Relaxed structures from a DFT study of the aqueous equilibrium [Sn(OH)(H2O)3]⁺ ⇌ [Sn(OH)2(H2O)] + H2O + H⁺

They can include metastable forms and fragments. Learned potentials proposed many of the starting structures.

A dissolved species (7 H, 4 O and 1 Sn atoms, charge +1, singlet), relaxed in B3LYP-D4 in a continuum of water:
12
pbc="F F F"
Sn 1.089 -0.67 0.001
O 1.41 1.145 -0.917
O 1.13 0.676 2.12
O -1.166 -0.057 0.344
O -0.046 -1.271 -2.159
H -1.808 -0.647 -0.089
H 0.777 0.214 2.899
H -0.602 -0.562 -2.525
H 0.632 1.726 -0.925
H 0.64 1.515 2.077
H -1.43 -0.02 1.28
H -0.625 -2.049 -2.105

A dissolved species (9 H, 5 O and 1 Sn atoms, charge +1, singlet), relaxed in B3LYP-D4 in a continuum of water:
15
pbc="F F F"
Sn 0.016 0.118 -0.706
O 0.88 2.554 -0.551
O -0.562 0.722 1.187
O 2.16 -0.393 0.487
O -0.471 -2.165 0.213
O -2.598 -0.041 -1.022
H 1.104 2.814 0.358
H 1.69 2.708 -1.064
H -1.222 0.125 1.57
H 2.266 0.151 1.286
H 2.956 -0.222 -0.043
H 0.252 -2.495 0.774
H -0.577 -2.837 -0.481
H -2.843 -0.624 -1.759
H -3.051 -0.415 -0.249

A dissolved species (5 H, 3 O and 1 Sn atoms, charge +1, singlet), relaxed in B3LYP-D4 in a continuum of water:
9
pbc="F F F"
Sn 0.574 -1.043 -1.069
O -1.466 -1.172 -1.007
O 0.555 -0.918 1.27
O 0.343 1.282 -0.99
H -1.903 -0.552 -0.4
H 1.352 -0.549 1.691
H -0.201 -0.449 1.667
H -0.387 1.617 -0.438
H 1.133 1.785 -0.724

A dissolved species (7 H, 4 O and 1 Sn atoms, charge +1, singlet), relaxed in B3LYP-D4 in a continuum of water:
12
pbc="F F F"
Sn 0.004 -0.092 -1.277
O 0.558 -0.427 0.995
O -1.409 1.29 -0.702
O -1.694 -1.765 -0.487
O 1.65 1.73 -0.746
H 0.312 -1.304 1.34
H 1.505 -0.322 1.192
H -1.459 1.432 0.257
H -1.345 -2.656 -0.317
H -2.161 -1.512 0.327
H 2.57 1.426 -0.67
H 1.469 2.2 0.086

A dissolved species with 12 outer waters (31 H, 16 O and 1 Sn atoms, charge +1, singlet), relaxed in B3LYP-D4 in a continuum of water:
48
pbc="F F F"
Sn 0.736 -1.882 0.85
O 1.81 -0.149 0.346
O 1.299 -1.046 3.203
O -1.119 -0.809 1.653
O -0.314 -1.424 -1.294
H -1.962 -1.264 1.358
H 0.524 -0.542 3.499
H -0.62 -0.482 -1.376
H 1.896 -0.062 -0.631
H 2.075 -0.444 3.345
H -1.233 0.165 1.467
H -1.132 -1.956 -1.462
O 2.686 3.191 3.004
H 2.986 2.296 3.295
H 2.14 3.522 3.733
O 3.459 0.599 3.53
H 4.054 0.384 4.264
H 3.941 0.345 2.695
O -2.767 -2.491 -1.764
H -2.984 -3.301 -2.284
H -3.07 -1.712 -2.292
O -3.375 -0.096 -2.966
H -3.21 -0.039 -3.919
H -2.645 0.419 -2.546
O -3.283 -2.143 0.87
H -4.117 -1.661 0.968
H -3.18 -2.299 -0.105
O -1.403 1.789 1.105
H -0.47 2.144 1.113
H -1.935 2.361 1.676
O -1.327 1.103 -1.566
H -0.615 1.724 -1.838
H -1.541 1.378 -0.646
O 4.366 -0.154 1.132
H 4.82 0.534 0.623
H 3.426 -0.16 0.788
O 0.91 2.724 -1.857
H 1.035 3.606 -2.237
H 1.084 2.803 -0.887
O 2.076 0.271 -2.448
H 1.334 -0.292 -2.718
H 1.692 1.174 -2.377
O -3.319 -4.83 -3.122
H -4.241 -4.908 -3.414
H -2.799 -4.927 -3.936
O 1.169 2.382 0.841
H 1.7 2.736 1.594
H 1.442 1.424 0.735

A dissolved species with 12 outer waters (31 H, 16 O and 1 Sn atoms, charge +1, singlet), relaxed in B3LYP-D4 in a continuum of water:
48
pbc="F F F"
Sn 1.823 -1.282 0.077
O 2.501 0.561 -0.717
O 1.867 0.266 2.278
O -0.337 -0.566 0.194
O 1.148 -1.714 -2.137
H -0.981 -1.097 -0.374
H 2.801 0.563 2.191
H 0.672 -0.947 -2.547
H 1.838 1.263 -0.612
H 1.342 1.087 2.103
H -0.759 -0.551 1.113
H 0.548 -2.507 -2.192
O 2.865 0.854 -3.374
H 2.819 0.743 -2.383
H 3.277 1.719 -3.516
O -0.417 1.948 -0.82
H -1.315 2.305 -0.891
H -0.518 1.039 -0.441
O -1.828 2.063 3.109
H -0.99 2.359 2.679
H -1.726 2.285 4.047
O -0.523 -3.826 -2.041
H -1.262 -3.263 -1.705
H -0.838 -4.189 -2.883
O -1.567 -0.586 2.514
H -1.701 0.354 2.795
H -0.896 -0.96 3.137
O 0.587 -1.478 3.948
H 0.649 -1.216 4.878
H 1.16 -0.84 3.458
O -2.178 -1.894 -1.132
H -2.881 -1.831 -0.441
H -2.438 -1.351 -1.916
O 4.321 1.152 1.241
H 4.484 2.103 1.322
H 3.747 1.05 0.438
O 0.48 2.579 1.714
H 0.218 2.517 0.764
H 0.99 3.398 1.802
O -3.685 -1.758 1.145
H -4.443 -1.158 1.205
H -2.988 -1.35 1.711
O 0.128 0.598 -3.239
H 1.061 0.797 -3.491
H -0.041 1.162 -2.452
O -2.429 -0.516 -3.476
H -3.048 0.225 -3.561
H -1.537 -0.109 -3.525

A dissolved species with 12 outer waters (33 H, 17 O and 1 Sn atoms, charge +1, singlet), relaxed in B3LYP-D4 in a continuum of water:
51
pbc="F F F"
Sn 1.549 -0.705 -0.454
O 2.359 1.873 -0.524
O 0.695 -0.021 1.359
O 3.64 -0.853 0.826
O 1.236 -2.877 0.518
O -1.046 -0.963 -1.113
H 2.089 2.471 0.215
H 1.893 2.227 -1.323
H 0.172 -0.728 1.79
H 3.463 -0.446 1.712
H 4.261 -0.226 0.377
H 0.491 -2.85 1.167
H 0.978 -3.526 -0.192
H -1.122 -1.65 -1.812
H -1.717 -1.189 -0.426
O 0.632 -4.518 -1.53
H -0.009 -4.034 -2.1
H 0.192 -5.351 -1.302
O -0.759 -2.304 2.274
H -1.63 -2.068 1.868
H -0.945 -2.63 3.166
O 0.895 2.809 -2.64
H 1.114 2.409 -3.495
H 0.014 2.433 -2.395
O -0.887 2.075 1.042
H -1.01 2.08 0.064
H -0.318 1.26 1.193
O -4.079 2.14 -1.155
H -3.988 1.806 -0.232
H -4.703 1.534 -1.583
O -3.42 1.205 1.377
H -3.839 1.501 2.199
H -2.493 1.572 1.386
O 4.958 1.085 -0.586
H 5.528 1.685 -0.082
H 4.07 1.522 -0.61
O 1.403 3.515 1.474
H 1.336 4.437 1.184
H 0.495 3.139 1.362
O -1.392 1.696 -1.683
H -1.3 0.719 -1.565
H -2.36 1.877 -1.642
O 2.707 0.443 3.043
H 1.871 0.32 2.508
H 2.582 -0.09 3.842
O -2.9 -1.409 0.881
H -3.709 -1.906 0.69
H -3.185 -0.489 1.119
O -1.1 -2.959 -3.046
H -0.745 -2.694 -3.91
H -1.968 -3.348 -3.239

A dissolved species with 12 outer waters (33 H, 17 O and 1 Sn atoms, charge +1, singlet), relaxed in B3LYP-D4 in a continuum of water:
51
pbc="F F F"
Sn -0.081 0.081 -0.855
O -0.291 2.684 -1.672
O -0.759 0.909 0.969
O 1.995 0.507 0.234
O -0.238 -2.018 0.389
O -2.737 -0.074 -1.382
H -0.362 3.176 -0.824
H 0.61 2.9 -2.016
H -1.707 0.725 1.132
H 2.222 1.464 0.347
H 2.759 0.071 -0.23
H 0.45 -2.163 1.09
H -0.207 -2.771 -0.257
H -2.844 0.716 -1.97
H -3.179 0.139 -0.529
O 2.334 3.283 -2.261
H 2.815 2.512 -2.596
H 2.517 3.295 -1.293
O 4.038 -0.857 -0.857
H 3.783 -1.344 -1.656
H 4.072 -1.538 -0.136
O 1.546 -2.138 2.414
H 1.259 -1.252 2.774
H 1.329 -2.785 3.102
O 0.575 0.243 3.187
H 0.08 0.51 2.358
H 1.256 0.924 3.303
O 2.41 3.188 0.5
H 1.499 3.44 0.797
H 3.028 3.557 1.149
O -2.703 2.211 -2.882
H -1.804 2.462 -2.558
H -2.607 2.091 -3.839
O 3.982 -2.602 1.231
H 4.69 -2.446 1.874
H 3.143 -2.402 1.715
O -0.623 -3.897 -1.503
H -1.523 -3.531 -1.687
H -0.119 -3.757 -2.319
O -2.879 -2.527 1.172
H -1.918 -2.356 1.046
H -3.171 -2.753 0.265
O -3.486 0.119 1.243
H -3.388 -0.865 1.337
H -4.297 0.366 1.711
O -0.229 3.481 0.972
H -0.504 2.52 1.089
H -0.766 4.012 1.577
O -3.113 -2.748 -1.661
H -3.814 -2.999 -2.28
H -3.039 -1.762 -1.711
